Relaxed point defects in PbS3 (P21/m)

Each is one defect in a periodic cell, named by the atoms that it adds and removes. Nearby atoms may have rearranged, and its site needn't be the most stable one. Unless it was free, the lattice is the bulk crystal's, which may come from another functional.

One interstitial Fe atom (FePb12S36, charge +3, atomic moments summing to 4.4 μB), loosely relaxed in r2SCAN+rVV10:
49
Lattice="4.0979 0 8.6314 11.1762 0 -1.1802 0 12.0465 0" pbc="T T T"
S 7.14 3.196 -0.394
S 7.113 6.866 -0.388
S 8.922 2.904 0.197
S 8.902 7.157 0.176
S 1.714 7.006 0.317
S 1.712 3.023 0.416
S 1.721 10.983 0.59
S 8.484 11.04 0.567
S 3.674 11.022 0.683
S 3.519 3.136 0.945
S 3.49 6.942 0.946
Pb 11.312 1.314 1.922
Pb 11.322 8.691 1.931
Pb 11.729 5.01 2.165
Pb 6.197 1.068 2.562
Pb 6.204 8.992 2.562
Pb 6.088 5.018 2.731
Fe 2.498 11.053 2.884
S 8.916 5.037 3.049
S 8.939 1.051 3.157
S 8.953 9.018 3.158
S 11.934 11.03 3.167
S 3.48 0.879 3.641
S 3.493 9.191 3.658
S 3.351 5.036 3.781
S 11.861 2.97 3.943
S 11.852 7.043 3.958
S 6.418 11.053 4.402
S 6.248 2.955 4.479
S 6.24 7.095 4.476
Pb 9.043 3.097 4.935
Pb 9.016 6.965 4.934
Pb 9.095 11.059 4.915
Pb 3.464 3.035 5.527
Pb 3.435 7.031 5.532
Pb 4.006 11.07 5.65
S 12.06 9.267 6.341
S 12.107 0.794 6.356
S 11.776 5.011 6.559
S 13.649 5.035 6.879
S 6.391 5.012 7.089
S 6.231 8.783 7.162
S 13.701 1.143 7.344
S 6.158 1.183 7.302
S 13.66 8.912 7.317
S 8.075 8.975 7.529
S 8.01 0.966 7.613
S 8.142 4.963 7.784
S 11.23 11.075 7.872

One interstitial Fe atom (FePb12S36, charge +4), relaxed in r2SCAN+rVV10:
49
Lattice="4.0979 0 8.6314 11.1762 0 -1.1802 0 12.0465 0" pbc="T T T"
S 9.547 8.917 -0.919
S 7.069 6.746 -0.545
S 7.153 3.299 -0.271
S 8.946 2.993 0.307
S 1.627 6.98 0.355
S 8.708 7.139 0.365
S 2.029 11.046 0.38
S 3.507 7.215 0.543
S 8.26 10.92 0.576
S 1.774 3.086 0.731
S 3.665 3.059 0.778
S 3.933 10.864 0.931
Pb 11.618 1.022 1.984
Pb 11.596 9.047 1.992
Pb 11.829 4.993 2.053
Pb 6.391 1.274 2.273
Pb 6.457 8.796 2.392
Pb 6.161 5.038 2.809
S 8.955 5.058 2.926
S 8.951 1.019 3.041
Fe 4.007 11.01 3.014
S 8.976 9.053 3.198
S 3.238 0.764 3.741
S 12.01 2.936 3.834
S 3.457 5.087 3.769
S 11.982 7.096 3.797
S 5.974 11.079 3.788
S 11.637 11.053 3.835
S 3.187 9.288 3.866
S 6.316 2.945 4.402
Pb 9.215 3.078 4.783
Pb 9.378 6.92 4.828
S 6.324 7.324 4.799
Pb 9.066 11.132 4.896
Pb 3.678 3.04 5.514
Pb 3.501 6.939 5.673
Pb 2.962 11.084 6.009
S 6.498 8.782 6.378
S 12.308 9.141 6.359
S 12.165 0.89 6.501
S 11.905 5.054 6.558
S 13.771 4.993 6.946
S 7.852 4.93 7.402
S 5.967 4.956 7.417
S 8.172 8.585 7.355
S 6.335 0.729 7.497
S 13.731 1.253 7.568
S 8.14 1.323 7.68
S 11.152 11.147 7.751

One interstitial Na atom (NaPb12S36, charge +1), loosely relaxed in r2SCAN+rVV10:
49
Lattice="4.0979 0 8.6314 11.1762 0 -1.1802 0 12.0465 0" pbc="T T T"
S 9.543 1.143 -0.999
S 6.99 3.239 -0.515
S 7.001 6.867 -0.388
S 1.506 11.061 -0.056
S 8.657 2.87 0.34
S 1.621 3.188 0.321
S 1.6 6.832 0.312
S 8.756 7.149 0.287
S 7.559 11.053 0.515
S 3.413 2.907 0.898
S 3.387 7.137 0.892
Na 10.142 11.025 1.116
S 2.933 11.04 1.204
Pb 12.093 1.262 2.048
Pb 12.075 8.762 2.067
Pb 11.873 5.025 2.201
Pb 6.251 1.149 2.593
Pb 6.237 8.9 2.569
Pb 6.24 5.003 2.744
S 9.078 1.012 2.911
S 9.065 9.027 2.9
S 9.101 5.029 2.994
S 11.928 11.037 3.558
S 3.55 1.078 3.745
S 3.524 5.024 3.659
S 3.542 8.978 3.717
S 12.079 3.023 4.027
S 12.084 7.008 4.061
S 6.293 11.038 4.204
S 6.457 7.022 4.538
S 6.462 3.004 4.578
Pb 8.992 11.038 4.681
Pb 9.263 2.993 4.79
Pb 9.248 7.051 4.797
Pb 3.493 11.039 5.436
Pb 3.764 3.089 5.538
Pb 3.773 6.974 5.523
S 12.281 0.798 6.311
S 12.156 9.214 6.296
S 11.872 5.01 6.544
S 6.522 0.856 7.038
S 6.475 9.188 7.044
S 13.692 5.072 7.071
S 6.32 5.016 7.222
S 10.995 11.05 7.347
S 13.646 8.887 7.471
S 8.177 5.021 7.593
S 8.135 1.103 8.013
S 8.097 8.925 7.999

One interstitial Na atom (NaPb12S36, charge -1), loosely relaxed in r2SCAN+rVV10:
49
Lattice="4.0979 0 8.6314 11.1762 0 -1.1802 0 12.0465 0" pbc="T T T"
S 7.119 3.065 -0.142
S 7.253 7.074 -0.102
S 7.122 10.937 -0.109
S 8.982 11.149 0.167
S 1.509 3.048 0.337
S 9.09 7.063 0.332
S 8.93 2.963 0.373
S 3.325 3.053 0.903
Na 3.909 9.405 0.935
S 2.868 6.798 1.189
S 2.128 11.283 1.348
Pb 11.872 9.004 2.012
Pb 11.864 1.07 2.068
Pb 11.922 5.005 2.056
Pb 6.281 4.932 2.611
Pb 6.278 0.937 2.745
S 9.109 4.899 2.827
Pb 6.473 9.022 2.753
S 9.083 0.994 3.047
S 9.162 9.026 3.084
S 3.537 9.066 3.626
S 3.531 1.125 3.7
S 3.579 5.005 3.653
S 12.007 11.02 3.806
S 12.082 6.994 3.864
S 12.071 3.109 3.953
S 6.482 6.926 4.368
S 6.459 2.987 4.49
S 6.458 10.988 4.572
Pb 9.296 3.033 4.78
Pb 9.29 6.883 4.769
Pb 9.306 11.063 4.903
Pb 3.671 7.04 5.405
Pb 3.599 11.082 5.419
Pb 3.658 3.073 5.53
S 11.434 1.054 6.644
S 11.705 8.965 6.642
S 11.768 5.024 6.682
S 6.808 5.101 6.923
S 13.294 0.934 6.988
S 13.56 9.04 6.992
S 8.36 8.742 7.077
S 6.109 1.013 7.191
S 13.592 4.99 7.168
S 6.36 8.769 7.166
S 7.936 0.936 7.74
S 8.271 4.786 8.095
S 5.761 7.044 8.322
S 4.986 11.596 8.472

One interstitial Na atom (NaPb12S36, atomic moments summing to 0.7 μB), loosely relaxed in r2SCAN+rVV10:
49
Lattice="4.0979 0 8.6314 11.1762 0 -1.1802 0 12.0465 0" pbc="T T T"
S 9.949 1.242 -0.863
S 7.207 3.126 -0.479
S 7.11 6.878 -0.278
S 1.619 11.046 -0.085
S 1.635 6.861 0.238
S 1.676 3.142 0.311
S 8.895 7.096 0.33
S 8.893 2.931 0.39
S 7.207 10.97 0.56
S 3.47 2.905 0.9
S 3.4 7.12 0.901
S 3.062 11.037 1.147
Na 9.81 11.044 1.066
Pb 11.988 1.193 2.035
Pb 11.764 5.071 2.085
Pb 11.958 8.845 2.066
Pb 6.178 1.167 2.588
Pb 6.173 8.875 2.553
Pb 6.156 4.993 2.743
S 8.99 1.03 2.942
S 9.009 5.031 3.005
S 8.973 9.008 2.954
S 3.415 5.028 3.62
S 11.84 11.049 3.643
S 3.441 8.982 3.685
S 3.46 1.064 3.753
S 11.954 3.082 3.888
S 11.978 7.007 3.983
S 6.2 11.034 4.172
S 6.371 3.018 4.59
S 6.379 6.971 4.566
Pb 8.902 11.052 4.727
Pb 9.2 3 4.803
Pb 9.193 7.03 4.822
Pb 3.6 3.08 5.534
Pb 3.672 6.978 5.477
Pb 3.429 11.032 5.47
S 12.839 1.014 6.255
S 12.156 9.191 6.414
S 11.961 4.989 6.556
S 6.633 0.875 7.005
S 6.615 9.165 7.005
S 13.773 5.123 7.105
S 6.394 5.012 7.184
S 10.982 10.893 7.261
S 13.75 8.914 7.492
S 8.237 5.002 7.624
S 8.235 1.11 8.006
S 8.212 8.909 8.006
